Relaxed crystal structures

Ti3NbAs5 (P-62m), relaxed in r2SCAN+rVV10:
{"group": "P-62m", "cell": {"a": 7.373, "c": 3.345}, "sites": [["Ti", "3f", 0.3961, 0, 0], ["Nb", "1b", 0, 0, 0.5], ["As", "2d", "1/3", "2/3", 0.5], ["As", "3f", 0.7357, 0, 0]]}

Ti3NbAs5 (Cm), relaxed in r2SCAN+rVV10:
{"group": "Cm", "cell": {"a": 13.686, "b": 3.556, "c": 13.499, "beta": 104.29}, "sites": [["Nb", "2a", 0.1126, 0, 0.04], ["Nb", "2a", 0.8795, 0, 0.9243], ["As", "2a", 0.468, 0, 0.0755], ["As", "2a", 0.5305, 0, 0.8956], ["As", "2a", 0.7646, 0, 0.061], ["As", "2a", 0.2233, 0, 0.8881], ["Ti", "2a", 0.3401, 0, 0.1968], ["Ti", "2a", 0.5563, 0, 0.2693], ["As", "2a", 0.9387, 0, 0.3129], ["As", "2a", 0.1825, 0, 0.2538], ["Ti", "2a", 0.7808, 0, 0.3831], ["Ti", "2a", 0.0087, 0, 0.5111], ["As", "2a", 0.3755, 0, 0.5129], ["As", "2a", 0.6312, 0, 0.4705], ["Ti", "2a", 0.2268, 0, 0.5944], ["Ti", "2a", 0.4506, 0, 0.7092], ["As", "2a", 0.8161, 0, 0.7232], ["As", "2a", 0.0877, 0, 0.7037]]}

Ti3NbAs5 (Cm), relaxed in r2SCAN+rVV10:
{"group": "Cm", "cell": {"a": 13.688, "b": 3.556, "c": 52.461, "beta": 91.53}, "sites": [["Nb", "2a", 0.103, 0, 0.009], ["Nb", "2a", 0.8953, 0, 0.9874], ["Nb", "2a", 0.5534, 0, 0.9205], ["Nb", "2a", 0.3459, 0, 0.8996], ["Nb", "2a", 0.004, 0, 0.8326], ["Nb", "2a", 0.7962, 0, 0.8116], ["Nb", "2a", 0.4546, 0, 0.7457], ["Nb", "2a", 0.2472, 0, 0.7222], ["As", "2a", 0.4636, 0, 0.024], ["As", "2a", 0.5372, 0, 0.9723], ["As", "2a", 0.7421, 0, 0.0181], ["As", "2a", 0.2523, 0, 0.9752], ["As", "2a", 0.9118, 0, 0.9358], ["As", "2a", 0.9876, 0, 0.8843], ["As", "2a", 0.1957, 0, 0.931], ["As", "2a", 0.7029, 0, 0.8881], ["As", "2a", 0.3622, 0, 0.8479], ["As", "2a", 0.4387, 0, 0.7967], ["As", "2a", 0.6468, 0, 0.8434], ["As", "2a", 0.1544, 0, 0.8002], ["As", "2a", 0.811, 0, 0.7595], ["As", "2a", 0.8963, 0, 0.7111], ["As", "2a", 0.1005, 0, 0.7547], ["As", "2a", 0.6018, 0, 0.7115], ["Ti", "2a", 0.2957, 0, 0.0495], ["Ti", "2a", 0.492, 0, 0.0745], ["As", "2a", 0.8614, 0, 0.08], ["As", "2a", 0.1223, 0, 0.0654], ["Ti", "2a", 0.6907, 0, 0.0984], ["Ti", "2a", 0.0929, 0, 0.1542], ["Ti", "2a", 0.4915, 0, 0.2082], ["Ti", "2a", 0.8898, 0, 0.2617], ["Ti", "2a", 0.2881, 0, 0.3157], ["Ti", "2a", 0.6866, 0, 0.3695], ["Ti", "2a", 0.0849, 0, 0.4234], ["Ti", "2a", 0.4834, 0, 0.4771], ["Ti", "2a", 0.8823, 0, 0.5315], ["Ti", "2a", 0.2792, 0, 0.5846], ["Ti", "2a", 0.8932, 0, 0.1281], ["Ti", "2a", 0.292, 0, 0.1804], ["Ti", "2a", 0.6905, 0, 0.2349], ["Ti", "2a", 0.089, 0, 0.2888], ["Ti", "2a", 0.4874, 0, 0.3426], ["Ti", "2a", 0.8858, 0, 0.3964], ["Ti", "2a", 0.2841, 0, 0.4504], ["Ti", "2a", 0.6827, 0, 0.5041], ["Ti", "2a", 0.0815, 0, 0.5573], ["Ti", "2a", 0.4793, 0, 0.6141], ["As", "2a", 0.257, 0, 0.1313], ["As", "2a", 0.6581, 0, 0.1859], ["As", "2a", 0.0567, 0, 0.2399], ["As", "2a", 0.4547, 0, 0.2936], ["As", "2a", 0.8532, 0, 0.3474], ["As", "2a", 0.2517, 0, 0.4013], ["As", "2a", 0.6501, 0, 0.4551], ["As", "2a", 0.048, 0, 0.5087], ["As", "2a", 0.4482, 0, 0.5636], ["As", "2a", 0.8449, 0, 0.6159], ["As", "2a", 0.5281, 0, 0.1227], ["As", "2a", 0.9265, 0, 0.1766], ["As", "2a", 0.3244, 0, 0.2298], ["As", "2a", 0.7232, 0, 0.2839], ["As", "2a", 0.1216, 0, 0.3378], ["As", "2a", 0.52, 0, 0.3916], ["As", "2a", 0.9182, 0, 0.4454], ["As", "2a", 0.3174, 0, 0.4995], ["As", "2a", 0.715, 0, 0.5529], ["As", "2a", 0.1121, 0, 0.6066], ["Ti", "2a", 0.6789, 0, 0.6379], ["Ti", "2a", 0.8779, 0, 0.6636], ["As", "2a", 0.2388, 0, 0.6701], ["As", "2a", 0.515, 0, 0.6639]]}

Ti3NbAs5 (Cc), relaxed in r2SCAN+rVV10:
{"group": "Cc", "cell": {"a": 18.189, "b": 6.182, "c": 9.485, "beta": 140.66}, "sites": [["Nb", "4a", 0.196, 0.0005, 0.99], ["Ti", "4a", 0.3838, 0.0015, -0.0092], ["Ti", "4a", 0.5962, -0.005, -0.0221], ["Ti", "4a", 0.7868, 0.0009, -0.0148], ["As", "4a", 0.083, 0.3247, 0.2127], ["As", "4a", 0.3019, 0.3401, 0.2543], ["As", "4a", 0.4902, 0.3406, 0.2334], ["As", "4a", 0.6801, 0.3329, 0.2211], ["As", "4a", 0.9009, 0.3187, 0.263]]}

Ti3NbAs5 (C2/m), relaxed in r2SCAN+rVV10:
{"group": "C2/m", "cell": {"a": 13.539, "b": 3.523, "c": 14.615, "beta": 113.49}, "sites": [["Ti", "2a", 0, 0, 0], ["Ti", "2c", 0, 0, 0.5], ["Nb", "4i", 0.5114, 0, 0.2432], ["Ti", "4i", 0.2698, 0, 0.163], ["Ti", "4i", 0.7732, 0, 0.4158], ["As", "4i", 0.8945, 0, 0.3041], ["As", "4i", 0.8765, 0, 0.0981], ["As", "4i", 0.1723, 0, 0.2871], ["As", "4i", 0.6175, 0, 0.1137], ["As", "4i", 0.6097, 0, 0.4556]]}

Ti3NbAs5 (R3m), relaxed in r2SCAN+rVV10:
{"group": "R3m", "cell": {"a": 3.595, "c": 44.17}, "sites": [["As", "3a", 0, 0, 0], ["Nb", "3a", 0, 0, 0.3682], ["As", "3a", 0, 0, 0.0719], ["Ti", "3a", 0, 0, 0.4417], ["As", "3a", 0, 0, 0.8075], ["Ti", "3a", 0, 0, 0.1737], ["As", "3a", 0, 0, 0.5429], ["Ti", "3a", 0, 0, 0.2455], ["As", "3a", 0, 0, 0.9455]]}

Ti3NbAs5 (C2/m), relaxed in r2SCAN+rVV10:
{"group": "C2/m", "cell": {"a": 13.568, "b": 3.579, "c": 13.983, "beta": 90.37}, "sites": [["Ti", "2a", 0, 0, 0], ["Ti", "2c", 0, 0, 0.5], ["Nb", "4i", 0.2013, 0, 0.0921], ["Ti", "4i", 0.605, 0, 0.2947], ["Ti", "4i", 0.8038, 0, 0.3989], ["As", "4i", 0.5573, 0, 0.1199], ["As", "4i", 0.8397, 0, 0.0903], ["As", "4i", 0.2448, 0, 0.2796], ["As", "4i", 0.9716, 0, 0.3167], ["As", "4i", 0.6343, 0, 0.4815]]}

Ti3NbAs5 (C2/m), relaxed in r2SCAN+rVV10:
{"group": "C2/m", "cell": {"a": 16.282, "b": 3.564, "c": 11.994, "beta": 110.9}, "sites": [["Ti", "2a", 0, 0, 0], ["Ti", "2c", 0, 0, 0.5], ["Ti", "4i", 0.0212, 0, 0.2651], ["Ti", "4i", 0.2892, 0, 0.6374], ["Nb", "4i", 0.2877, 0, 0.9211], ["As", "4i", 0.1281, 0, 0.9159], ["As", "4i", 0.1449, 0, 0.4635], ["As", "4i", 0.2739, 0, 0.2542], ["As", "4i", 0.4197, 0, 0.8408], ["As", "4i", 0.4355, 0, 0.337]]}
